Relaxed structures from a DFT study of Mn substituting for Al at the Σ5 (310)[001] symmetric tilt grain boundary in L12 Al3Sc

They can include metastable forms and reference structures, such as a clean host or a free molecule. Learned potentials proposed many of the starting structures, and made any amorphous part.

A periodic cell (Al131MnSc44, net moment 2.9 μB), relaxed in r2SCAN with the first 24 atoms held:
176
Lattice="8.1732 0 0 4.0866 12.923 0 0 0 29.1493" pbc="T T T"
Al 3.065 8.679 0.652
Al 7.152 8.679 0.652
Al 3.065 2.18 0.864
Al 7.152 2.18 0.864
Al 1.022 0.281 1.239
Al 5.108 0.281 1.239
Al 5.108 6.674 1.205
Al 9.195 6.674 1.205
Al 3.065 4.714 1.862
Al 7.152 4.714 1.862
Sc 7.152 11.267 1.947
Sc 11.238 11.267 1.947
Al 3.065 8.885 27.265
Al 7.152 8.885 27.265
Al 3.065 2.257 27.366
Al 7.152 2.257 27.366
Sc 5.108 10.694 28.375
Sc 9.195 10.694 28.375
Al 7.152 12.734 28.604
Al 11.238 12.734 28.604
Sc 5.108 3.984 28.725
Sc 9.195 3.984 28.725
Al 3.065 6.12 28.768
Al 7.152 6.12 28.768
Al 5.108 9.311 2.434
Al 9.195 9.311 2.434
Al 1.022 2.919 2.505
Al 5.109 2.917 2.506
Sc 3.065 7.355 3.219
Sc 7.152 7.355 3.219
Al 3.066 0.919 3.259
Al 7.152 0.92 3.259
Al 5.108 5.427 3.854
Al 9.195 5.427 3.855
Al 5.108 11.906 3.854
Al 9.194 11.906 3.854
Sc 3.066 3.515 4.542
Sc 7.152 3.515 4.542
Al 7.15 9.946 4.492
Al 11.238 9.946 4.492
Al 1.022 1.56 5.16
Al 5.108 1.56 5.162
Al 5.108 8.011 5.152
Al 9.195 8.011 5.151
Al 3.064 6.077 5.819
Al 7.151 6.077 5.819
Sc 7.15 12.538 5.795
Sc 11.238 12.538 5.795
Al 5.107 10.592 6.444
Al 9.195 10.591 6.442
Al 5.108 4.144 6.477
Al 9.194 4.145 6.476
Al 3.064 2.195 7.118
Al 7.151 2.196 7.118
Sc 3.064 8.65 7.113
Sc 7.15 8.65 7.113
Al 1.02 0.261 7.742
Al 5.106 0.256 7.745
Al 9.194 6.715 7.749
Al 5.107 6.714 7.751
Sc 3.063 4.777 8.427
Sc 7.15 4.777 8.427
Al 7.153 11.235 8.381
Al 11.233 11.235 8.381
Al 1.02 2.834 9.075
Al 5.106 2.834 9.077
Al 5.106 9.283 9.054
Al 9.193 9.282 9.053
Sc 3.066 0.879 9.685
Sc 7.146 0.88 9.684
Al 3.061 7.349 9.752
Al 7.152 7.349 9.751
Al 5.106 11.887 10.315
Al 5.106 5.453 10.369
Al 9.192 5.455 10.371
Al 9.192 11.882 10.351
Sc 7.157 9.942 10.927
Sc 11.229 9.943 10.927
Al 3.064 3.424 11.021
Al 7.15 3.423 11.021
Al 1.02 1.498 11.66
Al 5.108 1.486 11.677
Al 5.106 8.048 11.765
Al 9.193 8.056 11.776
Al 7.151 12.458 12.335
Al 11.235 12.458 12.334
Sc 3.065 6.008 12.377
Sc 7.149 6.009 12.376
Al 5.108 4.016 12.691
Al 9.193 4.021 12.692
Al 5.107 10.65 12.794
Al 9.193 10.63 12.914
Sc 3.067 2.213 13.805
Sc 7.147 2.213 13.806
Al 1.02 0.172 14.043
Al 5.107 0.118 14.091
Al 5.108 6.801 14.195
Al 9.195 6.79 14.205
Sc 3.067 8.94 14.157
Sc 7.148 8.94 14.159
Al 5.109 4.248 15.224
Al 9.197 4.234 15.226
Al 5.106 10.741 15.446
Mn 9.195 10.809 15.589
Al 3.07 6.259 15.778
Al 7.147 6.259 15.777
Al 7.176 12.596 15.809
Al 11.213 12.597 15.81
Al 5.109 8.221 16.432
Al 9.196 8.284 16.391
Sc 1.021 1.645 16.51
Sc 5.107 1.662 16.515
Al 3.06 3.615 17.003
Al 7.156 3.615 17.002
Al 7.16 10.04 17.063
Al 11.227 10.04 17.064
Sc 5.109 5.569 17.787
Sc 9.195 5.598 17.77
Al 5.108 12.016 17.835
Al 9.195 12.016 17.826
Al 3.062 1.028 18.421
Al 7.155 1.028 18.421
Al 3.066 7.52 18.395
Al 7.15 7.52 18.395
Al 1.022 2.989 19.047
Al 5.109 2.985 19.057
Sc 5.107 9.426 19.095
Sc 9.194 9.424 19.09
Al 3.06 4.924 19.707
Al 7.156 4.923 19.708
Al 7.148 11.369 19.726
Al 11.24 11.369 19.726
Sc 1.022 0.397 20.373
Sc 5.109 0.387 20.355
Al 5.109 6.86 20.375
Al 9.195 6.858 20.377
Al 3.067 2.337 21.001
Al 7.149 2.337 21.001
Al 3.065 8.784 21.034
Al 7.152 8.785 21.034
Sc 5.108 4.282 21.669
Sc 9.195 4.275 21.671
Al 5.108 10.724 21.677
Al 9.195 10.725 21.678
Al 3.064 6.212 22.309
Al 7.153 6.212 22.309
Al 7.154 12.662 22.303
Al 11.237 12.662 22.303
Al 1.021 1.689 22.94
Al 5.108 1.687 22.937
Sc 5.109 8.144 22.991
Sc 9.195 8.145 22.991
Al 3.066 3.637 23.611
Al 7.152 3.637 23.611
Al 7.153 10.082 23.636
Al 11.239 10.082 23.637
Sc 5.108 12.036 24.242
Sc 9.196 12.035 24.247
Al 5.109 5.57 24.31
Al 9.195 5.569 24.312
Al 3.067 1.029 24.875
Al 7.152 1.029 24.874
Al 3.066 7.463 24.935
Al 7.153 7.463 24.935
Sc 1.022 2.969 25.482
Sc 5.108 2.97 25.483
Al 5.108 9.487 25.586
Al 9.195 9.487 25.587
Al 7.151 11.404 26.224
Al 11.238 11.404 26.224
Al 3.064 4.863 26.337
Al 7.152 4.863 26.337
Al 1.021 0.447 26.894
Al 5.108 0.447 26.893
Sc 5.108 6.9 26.939
Sc 9.195 6.901 26.939

A periodic cell (Al131MnSc44, net moment 2.6 μB), relaxed in r2SCAN with the first 24 atoms held:
176
Lattice="8.1732 0 0 4.0866 12.923 0 0 0 29.1493" pbc="T T T"
Al 3.065 8.679 0.652
Al 7.152 8.679 0.652
Al 3.065 2.18 0.864
Al 7.152 2.18 0.864
Al 1.022 0.281 1.239
Al 5.108 0.281 1.239
Al 5.108 6.674 1.205
Al 9.195 6.674 1.205
Al 3.065 4.714 1.862
Al 7.152 4.714 1.862
Sc 7.152 11.267 1.947
Sc 11.238 11.267 1.947
Al 3.065 8.885 27.265
Al 7.152 8.885 27.265
Al 3.065 2.257 27.366
Al 7.152 2.257 27.366
Sc 5.108 10.694 28.375
Sc 9.195 10.694 28.375
Al 7.152 12.734 28.604
Al 11.238 12.734 28.604
Sc 5.108 3.984 28.725
Sc 9.195 3.984 28.725
Al 3.065 6.12 28.768
Al 7.152 6.12 28.768
Al 5.108 9.31 2.434
Al 9.195 9.31 2.434
Al 1.022 2.917 2.506
Al 5.109 2.917 2.506
Sc 3.065 7.354 3.219
Sc 7.152 7.354 3.219
Al 3.066 0.919 3.258
Al 7.153 0.918 3.258
Al 5.108 5.426 3.856
Al 9.195 5.425 3.856
Al 5.108 11.904 3.854
Al 9.194 11.904 3.854
Sc 3.066 3.513 4.543
Sc 7.152 3.512 4.543
Al 7.151 9.944 4.491
Al 11.238 9.944 4.492
Al 1.022 1.559 5.16
Al 5.109 1.559 5.16
Al 5.108 8.008 5.152
Al 9.195 8.008 5.152
Al 3.065 6.074 5.82
Al 7.151 6.074 5.819
Sc 7.151 12.537 5.793
Sc 11.237 12.537 5.793
Al 5.108 10.589 6.441
Al 9.194 10.589 6.442
Al 5.108 4.142 6.477
Al 9.195 4.142 6.477
Al 3.064 2.193 7.118
Al 7.151 2.193 7.119
Sc 3.063 8.646 7.114
Sc 7.151 8.646 7.112
Al 1.02 0.257 7.742
Al 5.107 0.257 7.742
Al 5.108 6.71 7.752
Al 9.194 6.71 7.752
Sc 3.063 4.772 8.43
Sc 7.15 4.772 8.428
Al 7.15 11.233 8.375
Al 11.237 11.232 8.378
Al 1.019 2.831 9.077
Al 5.107 2.832 9.077
Al 5.106 9.278 9.051
Al 9.193 9.278 9.052
Sc 3.063 0.877 9.685
Sc 7.15 0.875 9.688
Al 3.063 7.343 9.753
Al 7.15 7.342 9.752
Al 5.106 11.882 10.315
Al 9.193 11.882 10.315
Al 5.107 5.45 10.374
Al 9.191 5.45 10.375
Sc 7.149 9.941 10.917
Sc 11.236 9.939 10.923
Al 3.064 3.422 11.025
Al 7.151 3.42 11.026
Al 1.021 1.494 11.668
Al 5.108 1.494 11.668
Al 5.111 8.043 11.774
Al 9.188 8.043 11.774
Al 7.15 12.459 12.329
Al 11.236 12.454 12.34
Sc 3.064 6.007 12.381
Sc 7.151 6.005 12.386
Al 5.108 4.015 12.696
Al 9.195 4.015 12.696
Al 5.114 10.644 12.81
Al 9.186 10.644 12.81
Sc 3.064 2.212 13.807
Sc 7.151 2.206 13.818
Al 1.024 0.164 14.058
Al 5.103 0.164 14.058
Sc 7.151 8.935 14.149
Al 5.112 6.806 14.22
Al 9.192 6.805 14.221
Sc 3.065 8.92 14.162
Al 5.123 4.245 15.226
Al 9.183 4.244 15.226
Al 5.037 10.7 15.466
Al 9.263 10.702 15.465
Al 3.066 6.224 15.785
Al 7.152 6.268 15.8
Al 7.152 12.61 15.853
Al 11.238 12.606 15.87
Sc 1.031 1.669 16.523
Sc 5.099 1.668 16.523
Al 5.022 8.241 16.46
Al 9.284 8.241 16.461
Al 3.066 3.621 17.003
Al 7.152 3.613 17.013
Al 7.15 10.008 17.058
Mn 11.237 10.108 17.063
Sc 5.111 5.575 17.787
Sc 9.194 5.575 17.787
Al 5.054 11.985 17.819
Al 9.249 11.984 17.82
Al 3.065 1.021 18.426
Al 7.152 1.04 18.428
Al 7.152 7.51 18.393
Al 3.066 7.578 18.354
Al 1.025 2.986 19.062
Al 5.108 2.987 19.062
Sc 5.127 9.416 19.116
Sc 9.176 9.416 19.115
Al 3.065 4.93 19.712
Al 7.152 4.92 19.716
Al 11.237 11.345 19.662
Al 7.151 11.378 19.709
Sc 1.025 0.395 20.362
Sc 5.106 0.395 20.361
Al 5.103 6.857 20.378
Al 9.202 6.857 20.378
Al 3.065 2.342 21.006
Al 7.152 2.34 21.005
Al 3.065 8.782 21.034
Al 7.152 8.788 21.039
Sc 5.107 4.284 21.677
Sc 9.198 4.284 21.677
Al 5.1 10.73 21.672
Al 9.203 10.731 21.671
Al 3.066 6.215 22.318
Al 7.153 6.214 22.314
Al 7.152 12.666 22.3
Al 11.239 12.663 22.293
Al 1.025 1.692 22.939
Al 5.106 1.693 22.939
Sc 5.109 8.148 22.991
Sc 9.195 8.147 22.991
Al 3.066 3.64 23.616
Al 7.152 3.64 23.614
Al 7.153 10.085 23.638
Al 11.239 10.084 23.635
Sc 5.106 12.038 24.24
Sc 9.198 12.038 24.24
Al 5.11 5.572 24.315
Al 9.194 5.573 24.316
Al 3.066 1.031 24.872
Al 7.153 1.032 24.871
Al 3.066 7.464 24.936
Al 7.153 7.464 24.937
Sc 1.022 2.971 25.485
Sc 5.109 2.971 25.485
Al 5.109 9.49 25.586
Al 9.194 9.49 25.586
Al 7.151 11.405 26.222
Al 11.238 11.405 26.221
Al 3.065 4.864 26.339
Al 7.151 4.865 26.338
Al 1.021 0.447 26.892
Al 5.109 0.448 26.892
Sc 5.108 6.903 26.942
Sc 9.195 6.903 26.942

A periodic cell (Al131MnSc44, net moment 3.3 μB), relaxed in r2SCAN with the first 24 atoms held:
176
Lattice="8.1732 0 0 4.0866 12.923 0 0 0 29.1493" pbc="T T T"
Al 3.065 8.679 0.652
Al 7.152 8.679 0.652
Al 3.065 2.18 0.864
Al 7.152 2.18 0.864
Al 1.022 0.281 1.239
Al 5.108 0.281 1.239
Al 5.108 6.674 1.205
Al 9.195 6.674 1.205
Al 3.065 4.714 1.862
Al 7.152 4.714 1.862
Sc 7.152 11.267 1.947
Sc 11.238 11.267 1.947
Al 3.065 8.885 27.265
Al 7.152 8.885 27.265
Al 3.065 2.257 27.366
Al 7.152 2.257 27.366
Sc 5.108 10.694 28.375
Sc 9.195 10.694 28.375
Al 7.152 12.734 28.604
Al 11.238 12.734 28.604
Sc 5.108 3.984 28.725
Sc 9.195 3.984 28.725
Al 3.065 6.12 28.768
Al 7.152 6.12 28.768
Al 5.108 9.312 2.433
Al 9.195 9.312 2.433
Al 1.022 2.919 2.505
Al 5.109 2.919 2.505
Sc 3.065 7.357 3.218
Sc 7.152 7.357 3.218
Al 3.065 0.921 3.257
Al 7.152 0.921 3.257
Al 5.108 5.429 3.853
Al 9.195 5.428 3.853
Al 5.108 11.908 3.852
Al 9.194 11.908 3.852
Sc 3.065 3.517 4.541
Sc 7.153 3.517 4.541
Al 7.151 9.949 4.489
Al 11.238 9.949 4.49
Al 5.108 8.014 5.149
Al 9.195 8.015 5.148
Al 1.022 1.564 5.158
Al 5.108 1.564 5.158
Al 3.064 6.08 5.817
Al 7.151 6.08 5.817
Sc 7.151 12.544 5.789
Sc 11.237 12.544 5.791
Al 5.108 10.597 6.437
Al 9.195 10.597 6.437
Al 5.108 4.148 6.475
Al 9.195 4.148 6.474
Al 3.064 2.2 7.117
Al 7.151 2.201 7.116
Sc 3.064 8.655 7.109
Sc 7.151 8.655 7.109
Al 1.021 0.268 7.739
Al 5.106 0.268 7.739
Al 5.108 6.719 7.747
Al 9.194 6.719 7.747
Sc 3.063 4.783 8.425
Sc 7.15 4.783 8.424
Al 7.15 11.245 8.37
Al 11.237 11.244 8.371
Al 5.106 9.29 9.042
Al 9.194 9.29 9.042
Al 1.019 2.84 9.074
Al 5.107 2.84 9.073
Sc 3.063 0.883 9.691
Sc 7.15 0.887 9.688
Al 3.064 7.356 9.746
Al 7.15 7.355 9.745
Al 5.108 11.894 10.307
Al 9.191 11.894 10.307
Al 5.107 5.465 10.367
Al 9.192 5.465 10.367
Sc 7.15 9.955 10.905
Sc 11.236 9.954 10.907
Al 3.063 3.433 11.02
Al 7.15 3.437 11.017
Al 1.022 1.505 11.668
Al 5.107 1.505 11.668
Al 5.107 8.061 11.761
Al 9.192 8.061 11.762
Al 11.236 12.461 12.338
Sc 3.064 6.021 12.376
Sc 7.15 6.021 12.377
Al 7.15 12.458 12.373
Al 5.102 4.032 12.685
Al 9.199 4.033 12.685
Al 5.107 10.655 12.783
Al 9.194 10.655 12.784
Sc 3.063 2.215 13.802
Sc 7.15 2.265 13.79
Al 0.966 0.193 14.066
Al 5.159 0.194 14.065
Sc 7.151 8.972 14.149
Al 5.109 6.827 14.197
Al 9.194 6.826 14.196
Sc 3.064 8.957 14.152
Al 5.105 4.276 15.216
Al 9.2 4.275 15.217
Al 5.081 10.753 15.428
Al 9.22 10.753 15.429
Al 3.065 6.273 15.78
Al 7.152 6.283 15.784
Mn 11.236 12.503 15.806
Al 7.152 12.649 15.79
Al 5.108 8.23 16.444
Al 9.198 8.229 16.444
Sc 1.017 1.683 16.497
Sc 5.112 1.684 16.497
Al 3.065 3.623 17.004
Al 7.152 3.628 16.997
Al 11.238 10.048 17.08
Al 7.15 10.05 17.074
Sc 5.109 5.583 17.79
Sc 9.195 5.583 17.79
Al 5.047 12.022 17.792
Al 9.255 12.023 17.792
Al 3.065 1.01 18.4
Al 7.152 1.005 18.375
Al 3.065 7.517 18.417
Al 7.152 7.511 18.415
Al 1.015 2.977 19.052
Al 5.117 2.978 19.052
Sc 5.115 9.415 19.123
Sc 9.188 9.416 19.122
Al 3.065 4.915 19.715
Al 7.152 4.915 19.716
Al 7.151 11.371 19.709
Al 11.238 11.362 19.736
Sc 1.026 0.382 20.357
Sc 5.105 0.382 20.356
Al 5.107 6.848 20.389
Al 9.197 6.848 20.388
Al 3.065 2.329 20.996
Al 7.152 2.326 20.995
Al 3.065 8.782 21.048
Al 7.152 8.777 21.047
Sc 5.109 4.268 21.675
Sc 9.195 4.268 21.675
Al 5.11 10.724 21.685
Al 9.193 10.724 21.685
Al 3.065 6.205 22.315
Al 7.152 6.204 22.315
Al 7.152 12.66 22.304
Al 11.239 12.655 22.302
Al 1.023 1.681 22.938
Al 5.107 1.681 22.938
Sc 5.109 8.14 22.997
Sc 9.195 8.14 22.997
Al 3.066 3.629 23.613
Al 7.152 3.629 23.612
Al 7.153 10.081 23.642
Al 11.239 10.081 23.64
Sc 5.109 12.033 24.249
Sc 9.195 12.034 24.249
Al 5.109 5.564 24.315
Al 9.195 5.564 24.315
Al 3.066 1.026 24.875
Al 7.152 1.026 24.874
Al 3.067 7.458 24.938
Al 7.153 7.458 24.938
Sc 1.022 2.966 25.483
Sc 5.108 2.966 25.483
Al 5.108 9.486 25.59
Al 9.195 9.486 25.59
Al 7.151 11.403 26.226
Al 11.238 11.403 26.225
Al 3.066 4.861 26.338
Al 7.152 4.861 26.338
Al 1.022 0.447 26.895
Al 5.108 0.447 26.895
Sc 5.108 6.899 26.942
Sc 9.195 6.899 26.941

A periodic cell (Al131MnSc44, net moment 3.2 μB), relaxed in r2SCAN with the first 24 atoms held:
176
Lattice="8.1732 0 0 4.0866 12.923 0 0 0 29.1493" pbc="T T T"
Al 3.065 8.679 0.652
Al 7.152 8.679 0.652
Al 3.065 2.18 0.864
Al 7.152 2.18 0.864
Al 1.022 0.281 1.239
Al 5.108 0.281 1.239
Al 5.108 6.674 1.205
Al 9.195 6.674 1.205
Al 3.065 4.714 1.862
Al 7.152 4.714 1.862
Sc 7.152 11.267 1.947
Sc 11.238 11.267 1.947
Al 3.065 8.885 27.265
Al 7.152 8.885 27.265
Al 3.065 2.257 27.366
Al 7.152 2.257 27.366
Sc 5.108 10.694 28.375
Sc 9.195 10.694 28.375
Al 7.152 12.734 28.604
Al 11.238 12.734 28.604
Sc 5.108 3.984 28.725
Sc 9.195 3.984 28.725
Al 3.065 6.12 28.768
Al 7.152 6.12 28.768
Al 5.108 9.312 2.434
Al 9.195 9.312 2.434
Al 1.022 2.918 2.505
Al 5.109 2.919 2.504
Sc 3.065 7.358 3.219
Sc 7.152 7.357 3.218
Al 3.065 0.921 3.257
Al 7.152 0.921 3.257
Al 5.108 5.43 3.855
Al 9.194 5.43 3.855
Al 5.107 11.907 3.853
Al 9.194 11.907 3.853
Sc 3.066 3.518 4.539
Sc 7.152 3.518 4.539
Al 7.152 9.949 4.494
Al 11.236 9.949 4.494
Al 1.022 1.565 5.156
Al 5.108 1.565 5.156
Al 5.108 8.015 5.153
Al 9.195 8.014 5.153
Al 3.065 6.082 5.819
Al 7.149 6.082 5.819
Sc 7.15 12.544 5.792
Sc 11.238 12.543 5.792
Al 5.107 10.597 6.442
Al 9.194 10.597 6.445
Al 9.194 4.15 6.472
Al 5.108 4.15 6.473
Al 3.065 2.204 7.114
Al 7.149 2.204 7.114
Sc 3.063 8.655 7.118
Sc 7.151 8.655 7.118
Al 1.02 0.269 7.738
Al 5.107 0.269 7.737
Al 9.194 6.716 7.746
Al 5.107 6.72 7.754
Sc 3.064 4.783 8.427
Sc 7.148 4.783 8.427
Al 7.147 11.245 8.376
Al 11.239 11.245 8.376
Al 1.019 2.846 9.067
Al 5.106 2.846 9.074
Al 5.106 9.288 9.055
Al 9.193 9.287 9.056
Sc 3.061 0.895 9.682
Sc 7.152 0.895 9.681
Al 3.049 7.356 9.761
Al 7.163 7.356 9.761
Al 5.106 11.897 10.312
Al 9.193 11.898 10.307
Al 5.105 5.464 10.372
Al 9.192 5.463 10.367
Sc 7.154 9.954 10.917
Sc 11.231 9.953 10.917
Al 3.052 3.44 11.028
Al 7.16 3.44 11.027
Al 1.02 1.53 11.661
Al 5.107 1.514 11.656
Al 5.106 8.059 11.765
Al 9.192 8.029 11.881
Al 7.15 12.474 12.326
Al 11.235 12.473 12.325
Sc 3.072 6.027 12.382
Sc 7.141 6.027 12.379
Al 5.106 4.025 12.693
Al 9.193 4.085 12.718
Al 5.106 10.65 12.798
Al 9.192 10.676 12.791
Sc 3.059 2.214 13.802
Sc 7.154 2.214 13.802
Al 1.019 0.175 14.034
Al 5.106 0.183 14.036
Sc 3.023 8.896 14.136
Sc 7.192 8.894 14.137
Mn 9.193 6.676 14.242
Al 5.108 6.782 14.217
Al 5.109 4.236 15.227
Al 9.197 4.237 15.248
Al 5.107 10.715 15.434
Al 9.193 10.722 15.442
Al 3.042 6.234 15.759
Al 7.175 6.235 15.76
Al 7.149 12.644 15.818
Al 11.241 12.645 15.82
Al 5.109 8.199 16.445
Al 9.195 8.169 16.377
Sc 1.022 1.666 16.516
Sc 5.108 1.656 16.518
Al 3.064 3.613 17.014
Al 7.152 3.614 17.014
Al 7.15 10.005 17.068
Al 11.236 10.004 17.067
Sc 5.108 5.572 17.774
Sc 9.195 5.572 17.782
Al 5.108 12.01 17.82
Al 9.194 12.01 17.823
Al 3.065 1.023 18.423
Al 7.154 1.022 18.422
Al 3.067 7.494 18.407
Al 7.151 7.494 18.407
Al 1.022 2.977 19.067
Al 5.109 2.98 19.061
Sc 5.108 9.419 19.113
Sc 9.194 9.408 19.09
Al 3.066 4.911 19.717
Al 7.149 4.912 19.718
Al 7.152 11.361 19.724
Al 11.236 11.361 19.724
Sc 1.023 0.379 20.359
Sc 5.109 0.384 20.358
Al 5.108 6.843 20.378
Al 9.195 6.843 20.381
Al 3.064 2.328 21.008
Al 7.152 2.329 21.008
Al 3.063 8.777 21.035
Al 7.154 8.777 21.035
Sc 5.108 4.269 21.681
Sc 9.195 4.269 21.681
Al 5.108 10.721 21.679
Al 9.195 10.719 21.675
Al 3.065 6.203 22.314
Al 7.152 6.204 22.314
Al 7.152 12.656 22.304
Al 11.238 12.655 22.304
Al 1.022 1.68 22.942
Al 5.109 1.68 22.941
Sc 5.109 8.139 22.988
Sc 9.196 8.139 22.991
Al 3.066 3.631 23.617
Al 7.152 3.631 23.617
Al 7.153 10.078 23.637
Al 11.239 10.078 23.637
Sc 5.109 12.03 24.247
Sc 9.196 12.031 24.246
Al 5.108 5.565 24.314
Al 9.195 5.565 24.315
Al 3.066 1.024 24.876
Al 7.153 1.024 24.876
Al 3.067 7.459 24.935
Al 7.153 7.46 24.935
Sc 1.022 2.966 25.484
Sc 5.109 2.965 25.484
Al 5.109 9.484 25.587
Al 9.195 9.485 25.587
Al 7.151 11.402 26.224
Al 11.238 11.402 26.224
Al 3.065 4.861 26.338
Al 7.153 4.861 26.338
Al 1.022 0.445 26.895
Al 5.108 0.446 26.895
Sc 5.108 6.899 26.94
Sc 9.195 6.899 26.94

A periodic cell (Al131MnSc44, net moment 3.2 μB), relaxed in r2SCAN with the first 24 atoms held:
176
Lattice="8.1732 0 0 4.0866 12.923 0 0 0 29.1493" pbc="T T T"
Al 3.065 8.679 0.652
Al 7.152 8.679 0.652
Al 3.065 2.18 0.864
Al 7.152 2.18 0.864
Al 1.022 0.281 1.239
Al 5.108 0.281 1.239
Al 5.108 6.674 1.205
Al 9.195 6.674 1.205
Al 3.065 4.714 1.862
Al 7.152 4.714 1.862
Sc 7.152 11.267 1.947
Sc 11.238 11.267 1.947
Al 3.065 8.885 27.265
Al 7.152 8.885 27.265
Al 3.065 2.257 27.366
Al 7.152 2.257 27.366
Sc 5.108 10.694 28.375
Sc 9.195 10.694 28.375
Al 7.152 12.734 28.604
Al 11.238 12.734 28.604
Sc 5.108 3.984 28.725
Sc 9.195 3.984 28.725
Al 3.065 6.12 28.768
Al 7.152 6.12 28.768
Al 5.108 9.308 2.432
Al 9.195 9.309 2.433
Al 1.022 2.916 2.505
Al 5.109 2.917 2.505
Sc 3.065 7.351 3.219
Sc 7.152 7.351 3.219
Al 3.066 0.918 3.257
Al 7.151 0.918 3.257
Al 5.108 5.422 3.855
Al 9.195 5.422 3.854
Al 5.108 11.902 3.852
Al 9.194 11.903 3.851
Sc 3.065 3.51 4.541
Sc 7.153 3.51 4.541
Al 7.15 9.942 4.488
Al 11.238 9.941 4.488
Al 5.108 8.005 5.149
Al 9.195 8.005 5.15
Al 1.022 1.557 5.159
Al 5.108 1.557 5.159
Al 3.063 6.069 5.821
Al 7.152 6.068 5.821
Sc 7.151 12.535 5.788
Sc 11.237 12.535 5.788
Al 5.108 10.585 6.434
Al 9.194 10.586 6.434
Al 5.108 4.136 6.479
Al 9.194 4.135 6.481
Al 3.066 2.189 7.118
Al 7.149 2.189 7.118
Sc 3.064 8.641 7.108
Sc 7.15 8.641 7.107
Al 1.02 0.255 7.736
Al 5.107 0.257 7.737
Al 5.107 6.704 7.751
Al 9.194 6.704 7.753
Sc 3.063 4.764 8.434
Sc 7.15 4.764 8.435
Al 7.15 11.23 8.365
Al 11.237 11.231 8.365
Al 5.107 9.272 9.038
Al 9.193 9.275 9.04
Al 1.02 2.818 9.087
Al 5.107 2.823 9.08
Sc 3.063 0.866 9.684
Sc 7.15 0.866 9.684
Al 3.066 7.34 9.752
Al 7.148 7.341 9.752
Al 5.106 11.878 10.296
Al 9.193 11.885 10.315
Al 5.106 5.443 10.377
Al 9.192 5.449 10.374
Sc 7.155 9.942 10.899
Sc 11.232 9.941 10.899
Al 3.059 3.403 11.031
Al 7.155 3.404 11.031
Al 1.021 1.432 11.742
Al 5.108 1.482 11.668
Al 9.192 8.046 11.761
Al 5.107 8.063 11.777
Sc 3.062 5.999 12.384
Sc 7.152 5.998 12.384
Al 7.112 12.452 12.38
Al 11.275 12.453 12.382
Al 5.107 4.004 12.693
Al 9.194 3.995 12.685
Al 5.106 10.67 12.765
Al 9.194 10.663 12.782
Sc 3.052 2.207 13.822
Sc 7.162 2.207 13.821
Al 5.106 0.181 14.035
Mn 1.024 0.06 14.086
Sc 3.07 8.963 14.146
Sc 7.144 8.964 14.146
Al 5.108 6.815 14.191
Al 9.194 6.832 14.191
Al 5.11 4.268 15.219
Al 9.197 4.288 15.211
Al 5.107 10.763 15.442
Al 9.193 10.754 15.434
Al 3.065 6.276 15.776
Al 7.154 6.276 15.776
Al 7.115 12.663 15.767
Al 11.276 12.664 15.765
Al 5.109 8.242 16.421
Al 9.196 8.226 16.434
Sc 1.021 1.708 16.504
Sc 5.11 1.68 16.514
Al 3.071 3.64 17.003
Al 7.147 3.64 17.005
Al 7.16 10.037 17.077
Al 11.228 10.036 17.076
Sc 5.109 5.594 17.785
Sc 9.196 5.588 17.79
Al 5.108 12.04 17.828
Al 9.195 12.027 17.814
Al 3.065 1.035 18.41
Al 7.153 1.035 18.411
Al 3.065 7.519 18.416
Al 7.153 7.52 18.416
Al 1.023 2.995 19.058
Al 5.11 2.994 19.058
Sc 5.108 9.432 19.104
Sc 9.194 9.43 19.107
Al 3.066 4.927 19.717
Al 7.15 4.927 19.717
Al 7.152 11.377 19.727
Al 11.237 11.378 19.728
Sc 1.023 0.397 20.36
Sc 5.109 0.395 20.353
Al 5.108 6.862 20.383
Al 9.196 6.861 20.386
Al 3.065 2.342 21.003
Al 7.151 2.342 21.003
Al 3.065 8.791 21.041
Al 7.152 8.79 21.041
Sc 5.109 4.282 21.678
Sc 9.195 4.282 21.678
Al 5.108 10.732 21.681
Al 9.195 10.734 21.681
Al 3.065 6.216 22.314
Al 7.152 6.216 22.313
Al 7.153 12.667 22.303
Al 11.238 12.667 22.303
Al 1.022 1.69 22.94
Al 5.108 1.69 22.94
Sc 9.196 8.149 22.994
Sc 5.109 8.15 22.993
Al 3.065 3.639 23.615
Al 7.152 3.639 23.614
Al 7.153 10.087 23.639
Al 11.24 10.087 23.639
Sc 5.109 12.04 24.247
Sc 9.195 12.039 24.248
Al 5.108 5.573 24.314
Al 9.195 5.572 24.315
Al 3.066 1.032 24.874
Al 7.152 1.032 24.874
Al 3.067 7.465 24.936
Al 7.153 7.465 24.936
Sc 1.022 2.971 25.484
Sc 5.108 2.972 25.484
Al 5.108 9.49 25.589
Al 9.195 9.49 25.589
Al 7.151 11.405 26.225
Al 11.238 11.406 26.225
Al 3.065 4.864 26.338
Al 7.152 4.865 26.338
Al 1.021 0.449 26.896
Al 5.108 0.449 26.895
Sc 5.108 6.901 26.941
Sc 9.195 6.902 26.941
